Relaxed structures from a DFT study of interstitial Cu at the Σ7 (321)[-111] symmetric tilt grain boundary in diamond-cubic Si

They can include metastable forms and reference structures, such as a clean host or a free molecule. Learned potentials proposed many of the starting structures, and made any amorphous part.

A periodic cell (CuSi252, charge +1), relaxed in r2SCAN:
253
Lattice="12.5729 -5.8805 0 3.1432 11.7609 0 0 0 30.6674" pbc="T T T"
Si 6.679 -1.803 0.161
Si 3.537 4.078 0.161
Si 12.965 4.079 0.163
Si 5.881 0.221 0.957
Si 2.737 6.101 0.957
Si 12.167 6.103 0.959
Si 3.56 0.396 1.093
Si 12.99 0.398 1.096
Si 9.846 6.277 1.094
Si 13.014 -3.362 1.236
Si 9.87 2.515 1.236
Si 6.728 8.393 1.233
Si 2.777 2.493 1.686
Si 12.206 2.494 1.69
Si 9.063 8.373 1.687
Si 9.795 -1.406 2.042
Si 6.652 4.474 2.04
Si 3.508 10.356 2.039
Si 12.126 -1.411 2.211
Si 8.983 4.468 2.21
Si 5.84 10.345 2.204
Si 12.257 -5.107 2.728
Si 9.114 0.771 2.733
Si 5.971 6.651 2.731
Si 6.79 0.789 2.99
Si 3.647 6.671 2.989
Si 13.077 6.671 2.992
Si 9.048 -2.998 3.617
Si 5.906 2.882 3.615
Si 2.761 8.764 3.611
Si 6.702 -2.967 3.809
Si 3.56 2.915 3.806
Si 12.988 2.916 3.811
Si 3.562 -0.923 4.36
Si 5.931 -0.86 4.438
Si 12.99 -0.918 4.369
Si 2.787 5.021 4.436
Si 9.848 4.962 4.369
Si 12.217 5.023 4.443
Si 0.441 1.192 4.985
Si 9.868 1.188 4.994
Si 6.726 7.068 4.992
Si 2.78 1.167 5.139
Si 12.206 1.172 5.152
Si 9.065 7.052 5.151
Si 9.865 -2.565 5.783
Si 12.224 -2.608 5.799
Si 6.724 3.315 5.78
Si 9.082 3.272 5.8
Si 3.578 9.199 5.774
Si 5.938 9.152 5.793
Si 9.075 -0.474 6.508
Si 5.933 5.407 6.504
Si 15.361 5.413 6.494
Si 6.718 -0.451 6.595
Si 3.574 5.43 6.591
Si 13.004 5.434 6.6
Si 9.071 -4.218 7.27
Si 3.578 1.601 7.305
Si 13 1.608 7.322
Si 5.934 1.658 7.264
Si 2.781 7.541 7.252
Si 9.859 7.489 7.322
Si 5.935 -2.152 8.019
Si 13.01 -2.185 7.984
Si 2.791 3.715 7.997
Si 9.869 3.696 7.984
Si 12.22 3.729 8.02
Si 6.725 9.579 7.976
Si 0.435 -0.067 8.697
Si 2.796 -0.094 8.737
Si 9.861 -0.082 8.719
Si 12.219 -0.099 8.746
Si 6.721 5.8 8.714
Si 9.082 5.783 8.747
Si 12.216 -3.863 9.424
Si 9.858 -3.792 9.439
Si 9.09 2.015 9.428
Si 6.731 2.082 9.431
Si 5.928 7.896 9.406
Si 3.57 7.965 9.415
Si 6.716 -1.716 10.199
Si 9.064 -1.722 10.248
Si 3.578 4.134 10.169
Si 5.927 4.148 10.229
Si 13 4.164 10.199
Si 2.773 10.045 10.197
Si 2.797 6.266 10.825
Si 3.604 0.335 10.908
Si 13.016 0.313 10.925
Si 5.96 0.427 10.894
Si 9.881 6.201 10.923
Si 12.238 6.305 10.897
Si 12.989 -3.46 11.599
Si 2.786 2.425 11.58
Si 9.875 2.413 11.602
Si 12.251 2.424 11.6
Si 6.708 8.31 11.573
Si 9.076 8.304 11.577
Si 12.166 -1.383 12.349
Si 9.048 4.492 12.334
Si 5.889 10.398 12.305
Si 3.569 10.482 12.4
Si 9.836 -1.311 12.483
Si 6.723 4.547 12.454
Si 3.609 6.697 12.98
Si 6.747 0.895 13.074
Si 5.965 6.671 13.098
Si 13.023 6.77 13.077
Si 12.238 -5.06 13.168
Si 9.107 0.821 13.171
Si 6.831 -3.028 13.685
Si 3.711 2.844 13.683
Si 13.182 2.843 13.717
Si 2.925 8.778 13.892
Si 5.996 2.941 14.047
Si 9.121 -2.946 14.06
Si 5.909 -0.962 14.181
Si 2.767 4.903 14.185
Si 12.22 4.901 14.187
Si 3.621 -1.657 14.428
Si 9.946 4.187 14.449
Si 13.069 -1.697 14.463
Si 6.72 7.77 15.082
Si 13.016 -4.005 15.172
Si 9.884 1.884 15.166
Si 2.751 1.743 15.493
Si 12.195 1.723 15.496
Si 9.029 7.642 15.516
Cu 4.462 8.408 15.641
Si 3.534 -0.287 16.295
Si 12.976 -0.3 16.302
Si 9.813 5.594 16.278
Si 5.858 -0.452 16.427
Si 2.72 5.427 16.43
Si 12.142 5.449 16.419
Si 8.983 -2.577 16.573
Si 5.844 3.299 16.556
Si 2.642 9.219 16.852
Si 6.646 -2.538 17.043
Si 3.511 3.327 17.024
Si 12.868 3.334 17.033
Si 12.202 -4.516 17.392
Si 9.068 1.346 17.374
Si 5.914 7.233 17.415
Si 6.733 1.353 17.547
Si 9.87 -4.523 17.564
Si 3.562 7.186 17.657
Si 9.739 -0.832 18.079
Si 6.595 5.03 18.062
Si 3.462 10.992 18.197
Si 2.648 -0.834 18.349
Si 12.065 -0.848 18.341
Si 8.924 5.036 18.326
Si 12.953 -2.935 18.974
Si 9.796 2.937 18.964
Si 6.669 8.835 18.978
Si 2.729 2.911 19.152
Si 12.144 2.913 19.179
Si 9.016 8.791 19.164
Si 5.879 0.866 19.715
Si 12.152 6.746 19.724
Si 3.512 0.811 19.797
Si 12.913 0.8 19.799
Si 2.709 6.723 19.812
Si 9.782 6.679 19.788
Si 8.993 -1.246 20.346
Si 5.85 4.638 20.343
Si 15.269 4.65 20.422
Si 6.654 -1.226 20.507
Si 3.513 4.627 20.528
Si 12.929 4.659 20.517
Si 12.14 -3.371 21.142
Si 8.997 2.507 21.139
Si 5.857 8.385 21.146
Si 9.779 -3.328 21.157
Si 6.64 2.552 21.151
Si 3.498 8.44 21.189
Si 0.362 0.432 21.905
Si 9.783 0.413 21.865
Si 6.646 6.292 21.864
Si 9.004 6.269 21.95
Si 2.721 0.391 21.955
Si 12.14 0.39 21.962
Si 12.935 -1.72 22.629
Si 9.79 4.16 22.626
Si 6.654 10.043 22.627
Si 5.865 -1.667 22.678
Si 2.717 4.201 22.696
Si 12.144 4.214 22.687
Si 8.998 -3.755 23.342
Si 5.857 2.126 23.339
Si 3.504 2.084 23.386
Si 12.929 2.093 23.379
Si 2.71 8.004 23.365
Si 9.788 7.971 23.371
Si 6.643 0.038 24.103
Si 9.003 0.017 24.078
Si 3.501 5.914 24.111
Si 5.861 5.896 24.077
Si 12.928 5.921 24.108
Si 15.289 5.904 24.103
Si 9.792 -2.077 24.78
Si 12.15 -2.148 24.798
Si 9.007 3.731 24.795
Si 6.65 3.802 24.78
Si 5.866 9.612 24.795
Si 3.508 9.687 24.793
Si 12.948 -4.215 25.615
Si 2.724 1.649 25.562
Si 9.803 1.66 25.6
Si 12.152 1.655 25.557
Si 6.661 7.539 25.598
Si 9.01 7.534 25.551
Si 3.488 -0.49 26.255
Si 12.916 -0.485 26.253
Si 5.845 -0.384 26.279
Si 9.773 5.394 26.251
Si 2.701 5.494 26.284
Si 12.13 5.497 26.282
Si 6.65 -2.487 26.928
Si 3.507 3.392 26.933
Si 12.936 3.395 26.932
Si 9.019 -2.485 26.951
Si 5.876 3.395 26.951
Si 2.732 9.277 26.959
Si 9.84 -4.564 27.692
Si 6.698 1.315 27.69
Si 3.555 7.195 27.693
Si 12.164 -4.637 27.837
Si 9.022 1.241 27.828
Si 5.879 7.121 27.826
Si 2.695 -0.955 28.431
Si 12.125 -0.95 28.43
Si 8.982 4.929 28.428
Si 9.767 -0.884 28.518
Si 6.625 4.996 28.516
Si 3.482 10.879 28.522
Si 2.576 2.972 29.027
Si 12.006 2.974 29.027
Si 8.864 8.853 29.024
Si 12.867 -3.001 29.404
Si 9.723 2.877 29.399
Si 6.582 8.754 29.398
Si 3.523 0.917 29.52
Si 12.952 0.919 29.522
Si 9.809 6.798 29.52
Si 5.793 1.628 29.799
Si 2.649 7.509 29.801
Si 12.078 7.51 29.801
Si 8.987 -1.948 30.507
Si 5.845 3.931 30.506
Si 2.7 9.812 30.508

A periodic cell (CuSi252, charge +1), relaxed in r2SCAN:
253
Lattice="12.5729 -5.8805 0 3.1432 11.7609 0 0 0 30.6674" pbc="T T T"
Si 6.678 -1.805 0.163
Si 3.536 4.076 0.162
Si 12.964 4.077 0.164
Si 5.88 0.22 0.96
Si 2.736 6.099 0.959
Si 12.166 6.101 0.96
Si 3.559 0.395 1.096
Si 12.988 0.397 1.097
Si 9.845 6.276 1.097
Si 13.012 -3.364 1.237
Si 9.869 2.514 1.238
Si 6.726 8.392 1.236
Si 2.775 2.491 1.688
Si 12.204 2.493 1.691
Si 9.062 8.372 1.69
Si 9.793 -1.407 2.044
Si 6.65 4.472 2.043
Si 3.506 10.355 2.041
Si 12.124 -1.413 2.212
Si 8.981 4.466 2.212
Si 5.838 10.344 2.208
Si 12.255 -5.108 2.729
Si 9.112 0.77 2.735
Si 5.969 6.649 2.734
Si 6.788 0.789 2.993
Si 3.645 6.67 2.991
Si 13.074 6.67 2.994
Si 9.046 -2.998 3.619
Si 5.903 2.882 3.618
Si 2.758 8.763 3.613
Si 6.7 -2.967 3.812
Si 3.558 2.915 3.807
Si 12.985 2.915 3.813
Si 3.559 -0.923 4.365
Si 5.928 -0.86 4.442
Si 12.988 -0.918 4.371
Si 2.784 5.02 4.438
Si 9.845 4.961 4.372
Si 12.214 5.022 4.444
Si 0.438 1.194 4.986
Si 9.865 1.188 4.997
Si 6.723 7.068 4.995
Si 2.777 1.168 5.142
Si 12.203 1.172 5.154
Si 9.062 7.051 5.154
Si 9.862 -2.565 5.785
Si 12.221 -2.608 5.802
Si 6.72 3.315 5.785
Si 9.078 3.271 5.803
Si 3.575 9.198 5.777
Si 5.934 9.151 5.798
Si 9.072 -0.473 6.511
Si 5.929 5.408 6.509
Si 15.357 5.414 6.492
Si 6.715 -0.45 6.599
Si 3.57 5.43 6.594
Si 13 5.435 6.601
Si 9.067 -4.217 7.271
Si 3.575 1.604 7.308
Si 12.995 1.608 7.324
Si 5.931 1.659 7.271
Si 2.777 7.54 7.255
Si 9.855 7.489 7.324
Si 5.931 -2.152 8.021
Si 13.007 -2.183 7.988
Si 2.788 3.718 8.004
Si 9.863 3.696 7.987
Si 12.213 3.729 8.019
Si 6.721 9.576 7.983
Si 0.43 -0.064 8.693
Si 2.791 -0.094 8.733
Si 9.858 -0.081 8.723
Si 6.715 5.801 8.721
Si 12.216 -0.097 8.751
Si 9.076 5.783 8.75
Si 12.211 -3.861 9.426
Si 9.853 -3.791 9.441
Si 9.088 2.016 9.433
Si 6.729 2.085 9.439
Si 5.921 7.896 9.418
Si 3.564 7.965 9.419
Si 6.711 -1.717 10.2
Si 3.574 4.14 10.176
Si 5.924 4.151 10.24
Si 12.988 4.165 10.198
Si 2.76 10.047 10.187
Si 9.06 -1.721 10.251
Si 2.794 6.272 10.839
Si 3.604 0.34 10.9
Si 13.013 0.315 10.931
Si 5.959 0.427 10.897
Si 9.874 6.201 10.927
Si 12.231 6.308 10.898
Si 12.985 -3.459 11.601
Si 2.783 2.426 11.582
Si 9.868 2.414 11.611
Si 12.249 2.426 11.607
Si 6.701 8.3 11.592
Si 9.068 8.305 11.577
Si 9.042 4.493 12.343
Si 5.876 10.402 12.284
Si 12.161 -1.383 12.353
Si 3.552 10.487 12.387
Si 9.832 -1.31 12.486
Si 6.717 4.549 12.467
Si 3.607 6.695 12.996
Si 6.735 0.893 13.084
Si 5.955 6.667 13.131
Si 13.014 6.777 13.078
Si 12.23 -5.057 13.169
Si 9.102 0.819 13.182
Si 6.82 -3.038 13.686
Si 3.709 2.84 13.684
Si 13.188 2.86 13.722
Si 2.939 8.777 13.897
Si 9.111 -2.939 14.064
Si 5.992 2.942 14.061
Si 5.905 -0.972 14.2
Si 2.761 4.895 14.185
Si 12.216 4.911 14.19
Si 3.598 -1.662 14.416
Si 13.061 -1.696 14.467
Si 9.945 4.188 14.456
Si 6.662 7.727 15.149
Si 13.006 -4.005 15.176
Si 9.893 1.885 15.173
Cu 4.683 9.253 15.436
Si 12.209 1.733 15.503
Si 2.74 1.75 15.497
Si 8.998 7.646 15.506
Si 3.504 -0.282 16.312
Si 12.983 -0.296 16.304
Si 9.806 5.602 16.28
Si 5.833 -0.47 16.446
Si 2.729 5.43 16.427
Si 12.139 5.452 16.424
Si 8.978 -2.577 16.577
Si 5.845 3.299 16.57
Si 2.714 9.214 16.776
Si 6.639 -2.555 17.044
Si 3.511 3.33 17.031
Si 12.917 3.35 17.024
Si 12.201 -4.524 17.396
Si 9.066 1.34 17.375
Si 5.913 7.211 17.417
Si 6.725 1.344 17.547
Si 9.868 -4.522 17.567
Si 3.583 7.2 17.62
Si 9.741 -0.835 18.08
Si 6.607 5.025 18.088
Si 3.46 10.98 18.2
Si 12.068 -0.85 18.34
Si 8.933 5.026 18.331
Si 2.644 -0.845 18.375
Si 12.954 -2.939 18.974
Si 9.813 2.93 18.958
Si 6.67 8.815 18.98
Si 2.731 2.908 19.156
Si 12.166 2.908 19.163
Si 9.015 8.782 19.169
Si 5.884 0.859 19.721
Si 12.155 6.742 19.727
Si 3.517 0.81 19.805
Si 12.924 0.795 19.797
Si 2.718 6.719 19.771
Si 9.786 6.672 19.792
Si 8.995 -1.251 20.348
Si 5.852 4.626 20.355
Si 15.268 4.639 20.425
Si 6.657 -1.234 20.509
Si 3.514 4.63 20.524
Si 12.93 4.651 20.518
Si 12.142 -3.376 21.144
Si 9.008 2.503 21.135
Si 5.855 8.378 21.148
Si 9.782 -3.332 21.159
Si 6.649 2.545 21.156
Si 3.495 8.424 21.179
Si 0.363 0.426 21.903
Si 9.788 0.408 21.866
Si 6.647 6.286 21.869
Si 2.723 0.386 21.961
Si 12.144 0.386 21.959
Si 9.005 6.263 21.953
Si 12.938 -1.723 22.629
Si 9.793 4.155 22.628
Si 6.654 10.036 22.628
Si 5.866 -1.673 22.68
Si 2.72 4.199 22.692
Si 12.145 4.209 22.689
Si 8.999 -3.759 23.344
Si 5.861 2.119 23.342
Si 3.507 2.082 23.385
Si 12.93 2.087 23.379
Si 2.712 7.998 23.359
Si 9.789 7.966 23.374
Si 6.645 0.032 24.106
Si 9.005 0.013 24.079
Si 3.501 5.909 24.111
Si 5.862 5.891 24.081
Si 12.93 5.916 24.109
Si 15.291 5.899 24.102
Si 12.152 -2.152 24.798
Si 9.794 -2.081 24.782
Si 9.008 3.726 24.797
Si 6.651 3.797 24.782
Si 5.866 9.607 24.797
Si 3.509 9.681 24.789
Si 12.949 -4.219 25.614
Si 2.726 1.647 25.562
Si 9.804 1.655 25.602
Si 12.153 1.65 25.557
Si 6.662 7.535 25.601
Si 9.011 7.53 25.553
Si 3.488 -0.493 26.256
Si 12.917 -0.489 26.254
Si 5.846 -0.389 26.281
Si 9.773 5.39 26.252
Si 2.702 5.49 26.285
Si 12.131 5.493 26.283
Si 6.65 -2.491 26.931
Si 3.508 3.389 26.935
Si 12.936 3.392 26.933
Si 9.019 -2.488 26.953
Si 5.877 3.391 26.953
Si 2.733 9.273 26.958
Si 9.84 -4.568 27.694
Si 6.698 1.311 27.692
Si 3.555 7.191 27.694
Si 12.165 -4.64 27.837
Si 9.022 1.238 27.829
Si 5.879 7.118 27.829
Si 2.695 -0.957 28.432
Si 12.125 -0.953 28.431
Si 8.982 4.926 28.43
Si 9.767 -0.887 28.519
Si 6.625 4.993 28.518
Si 3.481 10.875 28.522
Si 2.576 2.969 29.028
Si 12.005 2.971 29.028
Si 8.863 8.85 29.027
Si 12.867 -3.004 29.404
Si 9.723 2.874 29.401
Si 6.581 8.752 29.401
Si 3.522 0.914 29.522
Si 12.952 0.917 29.523
Si 9.809 6.796 29.523
Si 5.792 1.626 29.801
Si 2.649 7.507 29.802
Si 12.078 7.507 29.802
Si 8.986 -1.951 30.509
Si 5.844 3.929 30.508
Si 2.699 9.81 30.509

A periodic cell (CuSi252, charge +1), relaxed in r2SCAN:
253
Lattice="12.5729 -5.8805 0 3.1432 11.7609 0 0 0 30.6674" pbc="T T T"
Si 6.674 -1.772 0.157
Si 3.532 4.109 0.158
Si 12.961 4.109 0.156
Si 5.875 0.252 0.953
Si 2.733 6.134 0.955
Si 12.162 6.133 0.953
Si 3.554 0.429 1.091
Si 12.985 0.429 1.092
Si 9.841 6.309 1.091
Si 13.008 -3.333 1.233
Si 9.864 2.548 1.23
Si 6.721 8.428 1.233
Si 2.771 2.525 1.686
Si 12.2 2.525 1.683
Si 9.057 8.405 1.685
Si 9.788 -1.374 2.037
Si 6.645 4.507 2.039
Si 3.502 10.388 2.038
Si 12.12 -1.381 2.208
Si 8.976 4.5 2.207
Si 5.833 10.381 2.207
Si 12.251 -5.076 2.732
Si 9.106 0.805 2.727
Si 5.964 6.685 2.732
Si 6.782 0.823 2.988
Si 3.639 6.705 2.99
Si 13.069 6.703 2.988
Si 9.04 -2.964 3.613
Si 5.897 2.916 3.616
Si 2.754 8.799 3.616
Si 6.693 -2.931 3.808
Si 3.551 2.949 3.809
Si 12.98 2.95 3.805
Si 3.551 -0.885 4.367
Si 12.982 -0.885 4.368
Si 5.921 -0.824 4.438
Si 9.838 4.996 4.367
Si 2.779 5.057 4.44
Si 12.209 5.056 4.439
Si 0.431 1.224 4.995
Si 9.859 1.225 4.988
Si 6.715 7.104 4.995
Si 12.198 1.207 5.146
Si 2.769 1.206 5.152
Si 9.054 7.087 5.151
Si 12.215 -2.574 5.8
Si 9.854 -2.53 5.78
Si 9.071 3.307 5.799
Si 6.711 3.351 5.784
Si 3.568 9.236 5.784
Si 5.927 9.188 5.8
Si 9.062 -0.436 6.499
Si 5.922 5.443 6.51
Si 15.353 5.449 6.515
Si 6.704 -0.412 6.597
Si 3.563 5.47 6.598
Si 12.994 5.468 6.597
Si 9.057 -4.184 7.264
Si 3.562 1.644 7.324
Si 12.992 1.649 7.315
Si 5.917 1.697 7.272
Si 9.845 7.524 7.322
Si 2.774 7.58 7.268
Si 5.917 -2.115 8.015
Si 13.001 -2.148 7.986
Si 9.856 3.733 7.984
Si 2.782 3.766 8.019
Si 12.21 3.767 8.018
Si 6.708 9.613 7.986
Si 12.211 -0.059 8.735
Si 0.424 -0.034 8.73
Si 9.85 -0.036 8.706
Si 6.705 5.838 8.723
Si 9.066 5.817 8.748
Si 2.786 -0.059 8.754
Si 9.844 -3.762 9.433
Si 12.203 -3.817 9.434
Si 6.704 2.123 9.443
Si 9.062 2.052 9.421
Si 5.92 7.933 9.427
Si 3.563 8.01 9.436
Si 6.687 -1.684 10.197
Si 9.034 -1.687 10.205
Si 3.56 4.202 10.198
Si 5.91 4.195 10.249
Si 12.993 4.206 10.195
Si 2.769 10.08 10.248
Si 3.582 0.359 10.933
Si 13.019 0.377 10.903
Si 5.944 0.462 10.906
Si 9.865 6.232 10.925
Si 2.803 6.345 10.894
Si 12.222 6.341 10.895
Si 12.983 -3.432 11.617
Si 2.781 2.467 11.584
Si 9.847 2.456 11.59
Si 12.216 2.469 11.58
Si 6.691 8.334 11.602
Si 9.062 8.333 11.582
Si 12.151 -1.321 12.305
Si 9.013 4.528 12.339
Si 5.881 10.418 12.348
Si 9.807 -1.303 12.444
Si 6.687 4.605 12.482
Si 3.556 10.495 12.476
Si 9.084 0.849 13.148
Si 6.71 0.914 13.102
Si 3.59 6.814 13.073
Si 13.018 6.803 13.071
Si 12.229 -5.028 13.179
Si 5.949 6.732 13.175
Si 6.846 -3.012 13.681
Si 3.692 2.884 13.687
Si 13.162 2.897 13.671
Si 9.13 -2.916 14.057
Si 5.982 2.982 14.066
Si 2.867 8.866 14.06
Si 5.899 -0.962 14.19
Si 12.208 4.941 14.184
Si 2.755 4.955 14.177
Cu 11.2 -0.08 14.319
Si 9.948 4.213 14.436
Si 3.629 -1.666 14.463
Si 13.069 -1.683 14.464
Si 12.996 -3.981 15.183
Si 9.877 1.905 15.191
Si 6.728 7.79 15.17
Si 2.741 1.774 15.494
Si 12.234 1.814 15.512
Si 9.039 7.63 15.486
Si 3.537 -0.258 16.289
Si 12.991 -0.24 16.323
Si 9.834 5.598 16.289
Si 5.861 -0.439 16.429
Si 2.741 5.445 16.426
Si 12.157 5.46 16.426
Si 8.985 -2.546 16.573
Si 5.845 3.33 16.575
Si 2.719 9.214 16.572
Si 6.646 -2.54 17.021
Si 3.508 3.344 17.032
Si 12.963 3.388 17.061
Si 12.202 -4.509 17.392
Si 9.067 1.361 17.397
Si 5.926 7.249 17.378
Si 6.73 1.371 17.544
Si 9.872 -4.497 17.555
Si 3.593 7.257 17.552
Si 9.743 -0.814 18.084
Si 6.601 5.071 18.077
Si 3.462 10.955 18.082
Si 2.644 -0.824 18.331
Si 12.066 -0.824 18.345
Si 8.927 5.051 18.33
Si 12.957 -2.919 18.964
Si 9.813 2.962 18.964
Si 6.669 8.841 18.957
Si 9.017 8.807 19.149
Si 2.731 2.93 19.156
Si 12.158 2.929 19.165
Si 5.875 0.883 19.711
Si 2.732 6.762 19.714
Si 12.155 6.764 19.715
Si 3.504 0.822 19.784
Si 12.936 0.822 19.792
Si 9.786 6.7 19.783
Si 8.992 -1.228 20.348
Si 5.852 4.655 20.341
Si 15.281 4.655 20.343
Si 6.653 -1.21 20.494
Si 3.513 4.672 20.499
Si 12.942 4.676 20.502
Si 12.142 -3.352 21.132
Si 9.782 -3.311 21.149
Si 8.999 2.526 21.132
Si 6.639 2.571 21.146
Si 5.858 8.408 21.127
Si 3.498 8.452 21.146
Si 0.361 0.436 21.856
Si 2.72 0.411 21.944
Si 9.79 0.434 21.859
Si 12.148 0.41 21.949
Si 6.645 6.316 21.856
Si 9.003 6.29 21.943
Si 12.939 -1.699 22.618
Si 9.794 4.182 22.617
Si 6.651 10.062 22.615
Si 5.863 -1.647 22.667
Si 2.721 4.235 22.67
Si 12.149 4.236 22.672
Si 8.998 -3.734 23.334
Si 5.856 2.146 23.332
Si 2.713 8.027 23.332
Si 3.502 2.113 23.366
Si 12.932 2.115 23.367
Si 9.787 7.993 23.364
Si 9.003 0.04 24.07
Si 6.643 0.059 24.093
Si 3.5 5.941 24.095
Si 5.861 5.921 24.068
Si 12.93 5.941 24.096
Si 15.291 5.921 24.069
Si 9.793 -2.054 24.772
Si 12.151 -2.125 24.787
Si 6.649 3.826 24.77
Si 9.007 3.755 24.786
Si 5.865 9.636 24.785
Si 3.507 9.707 24.771
Si 2.723 1.679 25.545
Si 12.152 1.679 25.546
Si 9.009 7.559 25.544
Si 12.947 -4.197 25.592
Si 9.803 1.684 25.592
Si 6.66 7.564 25.591
Si 3.486 -0.462 26.243
Si 12.916 -0.461 26.244
Si 9.772 5.419 26.242
Si 5.844 -0.359 26.27
Si 2.701 5.522 26.272
Si 12.13 5.521 26.272
Si 6.647 -2.461 26.922
Si 9.017 -2.459 26.944
Si 3.504 3.42 26.923
Si 5.874 3.422 26.943
Si 12.935 3.42 26.923
Si 2.732 9.302 26.943
Si 9.839 -4.539 27.684
Si 6.695 1.341 27.683
Si 3.552 7.222 27.684
Si 12.163 -4.612 27.82
Si 9.02 1.268 27.82
Si 5.877 7.149 27.82
Si 2.694 -0.924 28.421
Si 12.123 -0.924 28.422
Si 8.98 4.957 28.421
Si 9.765 -0.857 28.51
Si 6.622 5.024 28.51
Si 3.479 10.904 28.51
Si 2.574 3.002 29.02
Si 12.004 3.001 29.019
Si 8.861 8.882 29.02
Si 12.865 -2.976 29.393
Si 9.721 2.905 29.391
Si 6.578 8.785 29.392
Si 3.519 0.946 29.516
Si 12.949 0.946 29.516
Si 9.806 6.827 29.516
Si 5.789 1.658 29.794
Si 2.646 7.538 29.794
Si 12.076 7.538 29.794
Si 8.983 -1.919 30.501
Si 5.84 3.961 30.502
Si 2.697 9.842 30.501
